Relaxed structures: P6/mmm CoSn(0001) on Pnma GeSe(100)

3 cells of CoSn(0001) on 4 of GeSe(100), with [01-10] along [021]; the film is strained by +0.9% and −3.5% in the plane and +0.8% along its normal. The learned potential PET-MAD placed the film on the substrate, for up to three pairs of terminations. DFT then relaxed up to 6 Å on each side of the interface, with the rest of the substrate held and the rest of the film rigid, and the same atoms of each slab alone.

The interface (27 Co, 40 Ge, 40 Se and 27 Sn atoms), relaxed in r2SCAN+rVV10:
134
Lattice="7.5709 4.5711 0 -7.5709 4.5711 0 0 0 51.2" pbc="T T F"
Ge -0.952 2.819 6.635
Ge 2.833 2.819 6.635
Ge -0.952 7.391 6.635
Ge 2.833 7.391 6.635
Se -6.628 4.536 6.847
Se -2.842 4.536 6.847
Se 0.943 4.536 6.847
Se 4.729 4.536 6.847
Se -0.948 2.262 9.107
Se 2.837 2.262 9.107
Se -0.948 6.833 9.107
Se 2.837 6.833 9.107
Ge -6.627 5.123 9.323
Ge -2.841 5.123 9.323
Ge 0.944 5.123 9.323
Ge 4.729 5.123 9.323
Ge -4.732 4.04 12.151
Ge -0.946 4.04 12.151
Ge 2.839 4.04 12.151
Ge 6.625 4.04 12.151
Se -2.839 2.337 12.419
Se 0.946 2.337 12.419
Se -2.839 6.908 12.419
Se 0.946 6.908 12.419
Se -4.732 4.623 14.647
Se -0.946 4.623 14.647
Se 2.839 4.623 14.647
Se 6.625 4.623 14.647
Ge -2.839 1.754 14.915
Ge 0.946 1.754 14.915
Ge -2.839 6.325 14.915
Ge 0.946 6.325 14.915
Ge -0.946 2.817 17.603
Ge 2.839 2.817 17.603
Ge -0.946 7.388 17.603
Ge 2.839 7.388 17.603
Se -6.625 4.519 17.871
Se -2.839 4.519 17.871
Se 0.946 4.519 17.871
Se 4.732 4.519 17.871
Se -0.946 2.234 20.099
Se 2.839 2.234 20.099
Se -0.946 6.805 20.099
Se 2.839 6.805 20.099
Ge -6.625 5.103 20.367
Ge -2.839 5.103 20.367
Ge 0.946 5.103 20.367
Ge 4.732 5.103 20.367
Ge -4.732 4.04 23.055
Ge -0.946 4.04 23.055
Ge 2.839 4.04 23.055
Ge 6.625 4.04 23.055
Se -2.839 2.337 23.323
Se 0.946 2.337 23.323
Se -2.839 6.908 23.323
Se 0.946 6.908 23.323
Se -4.732 4.623 25.551
Se -0.946 4.623 25.551
Se 2.839 4.623 25.551
Se 6.625 4.623 25.551
Ge -2.839 1.754 25.819
Ge 0.946 1.754 25.819
Ge -2.839 6.325 25.819
Ge 0.946 6.325 25.819
Ge -0.97 7.765 27.968
Ge 3.153 2.642 28.292
Ge -4.675 3.542 28.55
Ge -0.47 2.536 28.782
Se 4.734 4.428 28.834
Se -6.891 4.78 28.875
Se -3.307 5.374 29.568
Se 1.41 3.926 29.728
Se 2.366 7.09 30.845
Se -1.557 2.452 30.99
Ge -3.59 3.958 32.145
Ge 6.55 4.053 32.061
Se 1.573 1.003 32.213
Ge 1.635 4.026 32.206
Ge 4.08 5.587 32.173
Se -0.959 5.666 32.187
Sn -0.974 2.508 33.782
Co 0.299 0.226 33.941
Co 1.572 2.517 33.947
Co -2.237 4.834 33.891
Co 0.292 4.815 33.901
Sn 1.578 7.107 33.928
Co -3.483 2.514 34.038
Sn 4.102 2.546 34.046
Co -4.747 4.849 34.01
Co 2.83 4.807 34.012
Co 5.341 4.792 34.013
Co -0.948 7.096 33.992
Sn 1.55 1.03 36.116
Sn -3.478 4.041 36.102
Sn 1.533 4.029 36.088
Sn 6.622 4.033 36.099
Sn -0.966 5.588 36.096
Sn 4.084 5.6 36.135
Co 0.293 0.244 38.21
Co -3.499 2.544 38.221
Sn -0.975 2.531 38.206
Co 1.545 2.537 38.199
Sn 4.075 2.538 38.2
Co -4.748 4.827 38.209
Co -2.233 4.827 38.199
Co 0.288 4.807 38.202
Co 2.799 4.819 38.206
Co 5.349 4.808 38.209
Co -0.963 7.103 38.198
Sn 1.555 7.105 38.201
Sn 1.557 1.031 40.303
Sn -3.491 4.034 40.304
Sn 1.556 4.034 40.304
Sn 6.603 4.034 40.304
Sn -0.967 5.602 40.303
Sn 4.081 5.602 40.303
Co 0.292 0.248 42.4
Co -3.493 2.532 42.39
Sn -0.97 2.53 42.447
Co 1.554 2.532 42.39
Sn 4.078 2.53 42.447
Co -4.755 4.815 42.401
Co -2.231 4.819 42.4
Co 0.292 4.815 42.401
Co 2.816 4.819 42.4
Co 5.339 4.815 42.401
Co -0.969 7.103 42.39
Sn 1.554 7.101 42.447
Sn 1.556 1.037 44.555
Sn -3.49 4.03 44.554
Sn 1.557 4.03 44.554
Sn 6.604 4.03 44.554
Sn -0.968 5.608 44.555
Sn 4.08 5.608 44.555

The strained slab of P6/mmm CoSn(0001) alone (27 Co and 27 Sn atoms), relaxed in r2SCAN+rVV10:
54
Lattice="7.5709 4.5711 0 -7.5709 4.5711 0 0 0 24" pbc="T T F"
Sn -0.973 2.571 6.531
Sn 4.074 2.571 6.53
Sn 1.551 7.142 6.53
Co 0.283 0.278 6.918
Co -3.496 2.545 6.943
Co 1.551 2.545 6.943
Co -4.746 4.846 6.919
Co -2.241 4.848 6.918
Co 0.301 4.846 6.918
Co 2.806 4.849 6.918
Co 5.348 4.846 6.918
Co -0.972 7.116 6.942
Sn 1.554 1.052 8.958
Sn -3.493 4.045 8.957
Sn 1.554 4.045 8.957
Sn 6.602 4.045 8.957
Sn -0.97 5.623 8.958
Sn 4.078 5.623 8.958
Sn -0.969 2.548 11.039
Sn 4.078 2.548 11.039
Sn 1.555 7.12 11.039
Co 0.292 0.263 11.055
Co -3.492 2.549 11.06
Co 1.555 2.549 11.06
Co -4.755 4.833 11.055
Co -2.232 4.834 11.055
Co 0.292 4.833 11.055
Co 2.815 4.835 11.055
Co 5.339 4.833 11.055
Co -0.968 7.12 11.06
Sn 1.556 1.047 13.158
Sn -3.493 4.05 13.159
Sn 1.554 4.05 13.159
Sn 6.602 4.05 13.159
Sn -0.968 5.618 13.158
Sn 4.079 5.618 13.158
Co -3.494 2.548 15.245
Co 1.553 2.548 15.245
Co -0.971 7.12 15.245
Co 0.291 0.264 15.255
Sn -0.971 2.546 15.303
Sn 4.076 2.546 15.303
Co -4.757 4.831 15.256
Co -2.233 4.835 15.255
Co 0.29 4.831 15.256
Co 2.815 4.835 15.255
Co 5.338 4.831 15.256
Sn 1.552 7.117 15.303
Sn 1.554 1.053 17.41
Sn -3.492 4.047 17.41
Sn 1.555 4.047 17.41
Sn 6.603 4.047 17.41
Sn -0.969 5.624 17.41
Sn 4.078 5.624 17.41
